Relaxed structures: amorphous Ta78Si22 oxide

A learned potential made each cell by melting and quenching, and DFT then relaxed it at 0 K.

A cell of the glass, with its volume free (O69Si7Ta22), relaxed in r2SCAN+rVV10:
98
Lattice="11.1057 0 0 0 11.1057 0 0 0 11.1057" pbc="T T T"
Si 8.559 0.36 0.185
O 0.689 10.068 0.155
O 9.466 1.619 0.632
Si 2.297 2.053 0.594
O 4.932 5.494 0.847
Si 9.483 5.745 0.823
O 2.937 0.592 0.939
O 11.001 6.353 0.939
Ta 2.401 9.905 0.941
Ta 4.146 7.219 1.051
O 0.804 2.162 1.187
Si 1.252 5.516 1.24
O 4.459 9.387 1.207
O 3.133 3.162 1.426
O 9.549 4.2 1.355
O 8.263 10.608 1.534
O 2.494 6.455 1.648
Ta 4.872 3.853 1.765
O 8.507 6.64 1.769
O 5.854 0.695 2.022
Ta 10.297 2.549 2.038
O 6.638 3.322 2.235
O 0.858 4.444 2.426
O 2.036 9.48 2.642
Ta 5.686 10.041 2.58
O 4.745 7.433 2.789
O 10.695 0.51 2.864
O 7.019 8.674 2.984
O 8.587 1.874 3.077
O 4.629 4.894 3.361
Ta 8.547 7.644 3.421
O 9.662 9.097 3.352
Ta 8.982 10.916 3.359
Ta 6.641 1.885 3.491
O 4.634 2.274 3.527
O 11.1 2.64 3.948
O 4.425 10.173 3.874
O 7.104 0.003 4.009
O 10.096 6.534 3.992
O 2.235 5.694 4.185
O 2.372 0.756 4.292
Ta 1.242 4.201 4.376
Ta 4.077 6.407 4.414
Ta 2.609 9.713 4.648
Si 3.57 1.823 4.676
O 2.885 7.901 4.72
Ta 0.257 0.802 4.915
O 2.638 3.127 5.016
O 0.788 10.086 5.098
O 9.573 0.27 5.166
O 6.777 2.706 5.238
O 8.271 4.891 5.211
O 5.573 7.354 5.221
O 8.149 7.577 5.389
Ta 9.739 5.98 5.741
O 4.519 1.206 5.846
O 0.085 4.758 5.78
O 3.986 5.445 6.122
O 3.302 9.934 6.348
O 0.569 1.59 6.57
Ta 7.363 3.865 6.614
Ta 6.611 7.922 6.696
O 6.029 9.661 6.88
O 10.405 7.31 6.98
O 6.377 5.627 7.093
O 8.82 2.952 7.404
Ta 4.51 11.103 7.369
Si 4.778 5.691 7.496
O 8.898 5.365 7.65
O 4.886 7.372 7.762
O 2.939 0.981 7.871
O 1.793 3.64 7.939
O 6.19 3.346 8.038
O 7.967 7.793 8.179
Ta 1.323 1.72 8.414
O 5.567 0.938 8.608
O 2.179 7.01 8.577
Ta 9.649 7.091 8.692
O 3.937 5.149 8.765
O 11.065 5.449 8.875
O 3.908 9.833 8.873
O 0.521 11.099 8.898
Ta 9.497 3.932 8.958
Ta 1.903 5.127 9.026
O 10.784 2.668 9.231
Ta 3.68 8.063 9.2
O 10.614 8.538 9.436
Ta 6.359 2.326 9.713
Si 10.871 10.095 9.912
O 8.022 3.358 9.953
O 2.208 2.157 10.112
O 9.374 10.585 10.222
O 9.095 5.838 10.322
O 5.012 7.53 10.419
O 7.214 0.872 10.602
O 1.734 4.867 10.9
O 5.264 2.984 11.01
O 2.691 8.265 10.956
